Relaxed structures from a DFT study of SiClOC(CH3)(CHC(CH3)(O)) adsorbed on Ni/Si-terminated NiSi(010) (axes b < a < c)

They can include metastable forms and reference structures, such as a clean host or a free molecule. Learned potentials proposed many of the starting structures, and made any amorphous part.

A slab (C5ClH7Ni40O2Si41), relaxed in rev-vdW-DF2 with the first 32 atoms held:
96
Lattice="11.2008 0 0 -5.6004 10.3126 0 0 0 25" pbc="T T F"
Ni 1.742 0.04 6
Ni 7.342 0.04 6
Si -0.473 0.931 6
Si 5.128 0.931 6
Ni 1.058 2.618 6
Ni 6.659 2.618 6
Si 3.273 3.509 6
Si 8.873 3.509 6
Ni 1.742 5.196 6
Ni 7.343 5.196 6
Si -0.473 6.087 6
Si 5.128 6.087 6
Ni 1.058 7.774 6
Ni 6.659 7.774 6
Si -2.328 8.666 6
Si 3.273 8.666 6
Si 2.328 1.647 7.682
Si 7.928 1.647 7.682
Ni -1.058 2.538 7.682
Ni 4.542 2.538 7.682
Si 0.473 4.225 7.682
Si 6.073 4.225 7.682
Ni -1.742 5.117 7.682
Ni 3.858 5.117 7.682
Si -3.273 6.803 7.682
Si 2.328 6.803 7.682
Ni -1.058 7.695 7.682
Ni 4.542 7.695 7.682
Si 0.473 9.382 7.682
Si 6.073 9.382 7.682
Ni -1.742 10.273 7.682
Ni 3.858 10.273 7.682
Si -0.467 0.933 9.341
Si 5.187 0.944 9.286
Ni 6.669 2.648 9.328
Si 3.256 3.547 9.329
Si -2.374 8.631 9.323
Ni 1.713 0.039 9.378
Ni 7.376 0.038 9.351
Ni 1.032 2.636 9.352
Si 8.886 3.529 9.367
Ni 1.739 5.218 9.371
Ni 7.346 5.218 9.421
Si -0.472 6.075 9.365
Si 5.126 6.1 9.357
Ni 1.075 7.778 9.394
Ni 6.643 7.778 9.351
Si 3.282 8.649 9.359
Ni -1.749 10.275 10.842
Ni 4.528 2.532 10.938
Si 7.926 1.638 10.997
Si 2.374 1.685 10.963
Si 0.445 4.203 11.037
Si 6.048 4.187 11.041
Ni -1.058 7.691 10.991
Si 0.424 9.419 10.995
Ni 3.892 10.264 11.024
Ni -1.087 2.499 11.067
Ni -1.707 5.112 11.097
Ni 3.891 5.136 11.06
Si 2.367 6.818 11.086
Si -3.26 6.852 11.102
Ni 4.523 7.698 11.081
Si 6.092 9.304 11.09
Ni 1.86 0.1 12.476
Ni 1.128 2.646 12.54
Ni 1.755 5.2 12.537
Ni 7.355 5.178 12.503
Ni 1.059 7.874 12.538
Ni 7.229 0.134 12.631
Si -0.269 0.898 12.628
Si 5.033 0.861 12.614
Ni 6.574 2.578 12.561
Si 3.243 3.473 12.641
Si 8.781 3.421 12.747
Si -0.329 6.099 12.659
Si 5.25 6.1 12.652
Si -2.26 8.715 12.654
Si 3.183 8.782 12.744
Ni 6.754 7.869 12.812
Si 8.428 1.43 14.027
O 10.068 0.426 14.17
O 4.764 6.372 14.268
C 4.273 9.218 14.341
C 5.643 8.617 14.508
C 5.827 7.233 14.634
H -4.852 9.246 15.061
H 7.204 5.655 15.158
C 6.827 6.608 15.563
C 3.48 8.986 15.623
H 2.463 9.396 15.559
H -3.527 7.28 15.755
H 3.394 7.899 15.766
Cl 8.056 1.872 16.041
H 6.323 6.385 16.52
H 3.992 9.427 16.493

A slab (C5ClH7Ni40O2Si41), relaxed in rev-vdW-DF2 with the first 32 atoms held:
96
Lattice="11.2008 0 0 -5.6004 10.3126 0 0 0 25" pbc="T T F"
Ni 1.742 0.04 6
Ni 7.342 0.04 6
Si -0.473 0.931 6
Si 5.128 0.931 6
Ni 1.058 2.618 6
Ni 6.659 2.618 6
Si 3.273 3.509 6
Si 8.873 3.509 6
Ni 1.742 5.196 6
Ni 7.343 5.196 6
Si -0.473 6.087 6
Si 5.128 6.087 6
Ni 1.058 7.774 6
Ni 6.659 7.774 6
Si -2.328 8.666 6
Si 3.273 8.666 6
Si 2.328 1.647 7.682
Si 7.928 1.647 7.682
Ni -1.058 2.538 7.682
Ni 4.542 2.538 7.682
Si 0.473 4.225 7.682
Si 6.073 4.225 7.682
Ni -1.742 5.117 7.682
Ni 3.858 5.117 7.682
Si -3.273 6.803 7.682
Si 2.328 6.803 7.682
Ni -1.058 7.695 7.682
Ni 4.542 7.695 7.682
Si 0.473 9.382 7.682
Si 6.073 9.382 7.682
Ni -1.742 10.273 7.682
Ni 3.858 10.273 7.682
Si 5.178 0.952 9.292
Ni 6.671 2.648 9.32
Si 3.252 3.551 9.332
Si -2.375 8.636 9.306
Ni 1.71 0.041 9.358
Ni 7.37 0.047 9.371
Si -0.484 0.931 9.368
Ni 1.026 2.631 9.354
Si 8.896 3.521 9.375
Ni 1.738 5.222 9.38
Ni 7.349 5.209 9.398
Si -0.469 6.07 9.363
Si 5.133 6.09 9.358
Ni 1.079 7.776 9.393
Ni 6.643 7.783 9.361
Si 3.275 8.669 9.353
Ni -1.756 10.261 10.842
Ni 4.526 2.544 10.939
Si 2.361 1.669 10.963
Si 7.938 1.663 11
Si 0.437 4.195 11.038
Si 6.054 4.197 11.037
Ni -1.062 7.681 10.97
Ni 4.53 7.708 11.025
Si 0.402 9.408 10.981
Ni -1.09 2.495 11.108
Ni -1.719 5.103 11.085
Ni 3.898 5.144 11.069
Si -3.257 6.814 11.07
Si 2.391 6.839 11.103
Si 6.072 9.359 11.083
Ni 3.877 10.264 11.072
Ni 1.88 0.097 12.481
Ni 1.103 2.62 12.534
Ni 1.74 5.204 12.527
Ni 7.334 5.18 12.527
Ni 1.05 7.886 12.524
Ni 7.236 0.142 12.583
Si 5.024 0.857 12.589
Ni 6.571 2.574 12.557
Si 3.212 3.469 12.623
Si -0.346 6.113 12.637
Si -2.342 8.645 12.62
Si -0.305 0.828 12.732
Si 5.229 6.126 12.695
Ni 6.691 7.84 12.689
Si 8.785 3.438 12.781
Si 3.18 8.788 12.802
Si 8.079 1.539 14.205
O 4.56 6.507 14.175
C 5.386 7.746 14.303
C 4.355 8.877 14.354
C 10.382 0.059 14.49
O 9.253 0.754 15.075
H -4.316 10.248 15.08
H 3.714 8.671 15.239
H 6.777 6.554 15.43
C 0.335 0.346 15.452
C 6.256 7.517 15.529
H 0.455 1.436 15.554
H -4.195 8.298 15.685
Cl 6.853 2.211 15.756
H 5.608 7.458 16.425
H -5.487 10.239 16.447

A slab (C5ClH7Ni40O2Si41), relaxed in rev-vdW-DF2 with the first 32 atoms held:
96
Lattice="11.2008 0 0 -5.6004 10.3126 0 0 0 25" pbc="T T F"
Ni 1.742 0.04 6
Ni 7.342 0.04 6
Si -0.473 0.931 6
Si 5.128 0.931 6
Ni 1.058 2.618 6
Ni 6.659 2.618 6
Si 3.273 3.509 6
Si 8.873 3.509 6
Ni 1.742 5.196 6
Ni 7.343 5.196 6
Si -0.473 6.087 6
Si 5.128 6.087 6
Ni 1.058 7.774 6
Ni 6.659 7.774 6
Si -2.328 8.666 6
Si 3.273 8.666 6
Si 2.328 1.647 7.682
Si 7.928 1.647 7.682
Ni -1.058 2.538 7.682
Ni 4.542 2.538 7.682
Si 0.473 4.225 7.682
Si 6.073 4.225 7.682
Ni -1.742 5.117 7.682
Ni 3.858 5.117 7.682
Si -3.273 6.803 7.682
Si 2.328 6.803 7.682
Ni -1.058 7.695 7.682
Ni 4.542 7.695 7.682
Si 0.473 9.382 7.682
Si 6.073 9.382 7.682
Ni -1.742 10.273 7.682
Ni 3.858 10.273 7.682
Si 8.812 3.475 9.304
Ni 1.783 5.201 9.35
Si -0.399 6.115 9.271
Ni 1.074 7.81 9.34
Ni 6.633 7.791 9.35
Si -2.321 8.719 9.348
Ni 7.344 0.039 9.411
Ni 1.739 0.06 9.387
Si -0.471 0.91 9.357
Si 5.127 0.938 9.37
Ni 1.079 2.619 9.386
Ni 6.637 2.62 9.359
Si 3.288 3.504 9.361
Ni 7.305 5.207 9.374
Si 5.106 6.101 9.359
Si 3.284 8.661 9.371
Ni -1.736 5.121 10.79
Ni -1.075 2.523 10.943
Si -3.195 6.856 10.938
Si 7.978 1.638 11.037
Si 0.421 4.27 10.967
Si 2.301 6.783 11.027
Ni -1.05 7.693 10.951
Si 6.019 9.347 11.023
Ni 3.931 0.013 11.102
Si 2.377 1.681 11.084
Ni 4.534 2.562 11.077
Si 6.074 4.188 11.068
Ni 3.888 5.101 11.073
Ni 4.487 7.649 11.119
Si 0.47 9.356 11.091
Ni 3.862 10.227 11.086
Ni 7.505 5.253 12.431
Ni 1.74 0.044 12.492
Ni 0.954 2.695 12.479
Ni 6.772 7.827 12.514
Ni 7.324 0.074 12.592
Si -0.377 0.898 12.648
Ni 6.88 2.735 12.594
Si -0.58 5.946 12.623
Si 5.391 6.082 12.588
Ni 0.939 7.693 12.6
Si -2.328 8.662 12.629
Si 9.054 3.596 12.687
Ni 1.653 5.235 12.665
Si 5.261 1.111 12.755
Si 3.107 3.495 12.781
Si 3.12 8.582 12.793
Si 2.78 6.564 14.062
O 4.498 1.481 14.207
O 4.576 5.806 14.163
C 3.897 2.789 14.459
H 2.022 1.834 15.011
C 5.197 4.948 15.118
C 4.931 3.635 15.153
C 2.751 2.534 15.449
H 6.918 6.191 15.377
H 2.235 3.473 15.698
H 5.496 3.069 15.903
C 6.152 5.685 15.99
Cl 2.45 6.688 16.125
H 3.155 2.09 16.374
H 5.62 6.461 16.563
H 6.65 5.001 16.689

A slab (C5ClH7Ni40O2Si41), relaxed in rev-vdW-DF2 with the first 32 atoms held:
96
Lattice="11.2008 0 0 -5.6004 10.3126 0 0 0 25" pbc="T T F"
Ni 1.742 0.04 6
Ni 7.342 0.04 6
Si -0.473 0.931 6
Si 5.128 0.931 6
Ni 1.058 2.618 6
Ni 6.659 2.618 6
Si 3.273 3.509 6
Si 8.873 3.509 6
Ni 1.742 5.196 6
Ni 7.343 5.196 6
Si -0.473 6.087 6
Si 5.128 6.087 6
Ni 1.058 7.774 6
Ni 6.659 7.774 6
Si -2.328 8.666 6
Si 3.273 8.666 6
Si 2.328 1.647 7.682
Si 7.928 1.647 7.682
Ni -1.058 2.538 7.682
Ni 4.542 2.538 7.682
Si 0.473 4.225 7.682
Si 6.073 4.225 7.682
Ni -1.742 5.117 7.682
Ni 3.858 5.117 7.682
Si -3.273 6.803 7.682
Si 2.328 6.803 7.682
Ni -1.058 7.695 7.682
Ni 4.542 7.695 7.682
Si 0.473 9.382 7.682
Si 6.073 9.382 7.682
Ni -1.742 10.273 7.682
Ni 3.858 10.273 7.682
Si 5.177 0.963 9.291
Ni 6.672 2.648 9.326
Si -0.454 6.077 9.343
Si -2.389 8.64 9.293
Ni 1.705 0.05 9.358
Ni 7.37 0.041 9.358
Si -0.486 0.941 9.367
Ni 1.036 2.635 9.358
Si 8.892 3.51 9.382
Si 3.278 3.552 9.351
Ni 1.747 5.216 9.382
Ni 7.338 5.207 9.399
Si 5.131 6.083 9.366
Ni 1.085 7.774 9.39
Ni 6.634 7.782 9.357
Si 3.28 8.663 9.354
Ni -1.764 10.268 10.823
Ni -1.078 7.686 10.946
Si 7.932 1.637 11.003
Si 2.367 1.681 10.969
Ni 4.556 2.55 10.993
Si 0.42 4.203 11.029
Ni -1.739 5.127 11.027
Ni 4.533 7.707 11.035
Si 0.38 9.4 10.951
Ni -1.1 2.493 11.141
Si 6.092 4.178 11.077
Ni 3.917 5.14 11.094
Si -3.273 6.84 11.064
Si 2.397 6.834 11.105
Si 6.076 9.357 11.082
Ni 3.879 10.253 11.064
Ni 1.885 0.104 12.476
Ni 1.092 2.634 12.529
Ni 1.717 5.209 12.522
Ni 7.348 5.226 12.543
Ni 1.031 7.867 12.51
Ni 7.193 0.077 12.555
Si 5.011 0.853 12.584
Si 3.194 3.483 12.641
Si -0.383 6.105 12.622
Si -2.329 8.652 12.622
Si -0.298 0.83 12.719
Ni 6.683 2.545 12.661
Si 8.796 3.518 12.729
Si 5.232 6.149 12.72
Ni 6.695 7.864 12.712
Si 3.164 8.788 12.814
O 4.549 6.547 14.19
Si 7.821 1.198 14.314
C 5.376 7.787 14.319
C 4.339 8.916 14.362
C 10.376 0.1 14.473
O 9.263 0.859 15.03
H -4.332 10.279 15.089
H 3.705 8.717 15.255
C 0.318 0.39 15.446
H 0.448 1.48 15.532
H 6.76 6.599 15.46
C 6.236 7.561 15.553
H -4.215 8.342 15.713
Cl 6.682 1.746 15.958
H 5.584 7.504 16.446
H -5.517 10.299 16.444

A slab (C5ClH7Ni40O2Si41), relaxed in rev-vdW-DF2 with the first 32 atoms held:
96
Lattice="11.2008 0 0 -5.6004 10.3126 0 0 0 25" pbc="T T F"
Ni 1.742 0.04 6
Ni 7.342 0.04 6
Si -0.473 0.931 6
Si 5.128 0.931 6
Ni 1.058 2.618 6
Ni 6.659 2.618 6
Si 3.273 3.509 6
Si 8.873 3.509 6
Ni 1.742 5.196 6
Ni 7.343 5.196 6
Si -0.473 6.087 6
Si 5.128 6.087 6
Ni 1.058 7.774 6
Ni 6.659 7.774 6
Si -2.328 8.666 6
Si 3.273 8.666 6
Si 2.328 1.647 7.682
Si 7.928 1.647 7.682
Ni -1.058 2.538 7.682
Ni 4.542 2.538 7.682
Si 0.473 4.225 7.682
Si 6.073 4.225 7.682
Ni -1.742 5.117 7.682
Ni 3.858 5.117 7.682
Si -3.273 6.803 7.682
Si 2.328 6.803 7.682
Ni -1.058 7.695 7.682
Ni 4.542 7.695 7.682
Si 0.473 9.382 7.682
Si 6.073 9.382 7.682
Ni -1.742 10.273 7.682
Ni 3.858 10.273 7.682
Ni 7.365 0.03 9.343
Si -0.456 0.891 9.341
Si 5.14 0.94 9.331
Ni 1.053 2.618 9.34
Ni 6.656 2.62 9.339
Si 3.274 3.511 9.347
Si 8.841 3.516 9.339
Ni 1.768 5.214 9.347
Si -0.429 6.129 9.315
Si 5.131 6.101 9.349
Si -2.359 8.679 9.335
Ni 1.719 0.043 9.402
Ni 7.325 5.223 9.409
Ni 1.087 7.806 9.393
Ni 6.635 7.797 9.351
Si 3.299 8.647 9.37
Ni -1.048 2.499 10.948
Ni -1.72 5.183 10.913
Si 7.967 1.59 10.998
Si 2.329 1.669 11.026
Ni 4.527 2.515 11.046
Si 6.065 4.138 11.047
Si 0.424 4.234 10.966
Ni 3.886 5.103 11.032
Ni -1.101 7.745 11.005
Si 0.445 9.433 11.02
Ni 3.9 10.213 11.044
Ni -1.747 10.301 10.995
Si 2.376 6.803 11.064
Si -3.291 6.913 11.07
Ni 4.533 7.662 11.109
Si 6.055 9.328 11.136
Ni 7.451 5.19 12.388
Ni 1.049 2.715 12.528
Si 8.908 3.511 12.546
Ni 1.694 5.219 12.512
Ni 1.016 7.824 12.486
Ni 1.708 0.149 12.564
Si 5.227 0.894 12.649
Ni 6.771 2.596 12.589
Si 3.166 3.514 12.643
Si 5.313 5.995 12.587
Si -0.418 6.078 12.598
Ni 7.357 0.082 12.652
Si -0.45 1.051 12.744
Si -2.406 8.742 12.66
Ni 6.677 7.833 12.833
Si 3.164 8.601 12.791
Si 8.88 0.766 14.22
O 4.976 5.872 14.247
C 3.917 8.515 14.637
C 5.856 6.863 14.722
C 5.382 8.161 14.761
H 7.567 5.56 14.952
H 2.992 6.565 15.104
O 3.751 9.821 15.221
H 5.99 8.912 15.271
H 1.981 8.001 15.44
C 7.024 6.344 15.505
C 3.004 7.597 15.47
Cl 8.525 2.216 15.706
H -3.481 7.15 15.773
H 6.638 5.883 16.431
H 3.35 7.607 16.516
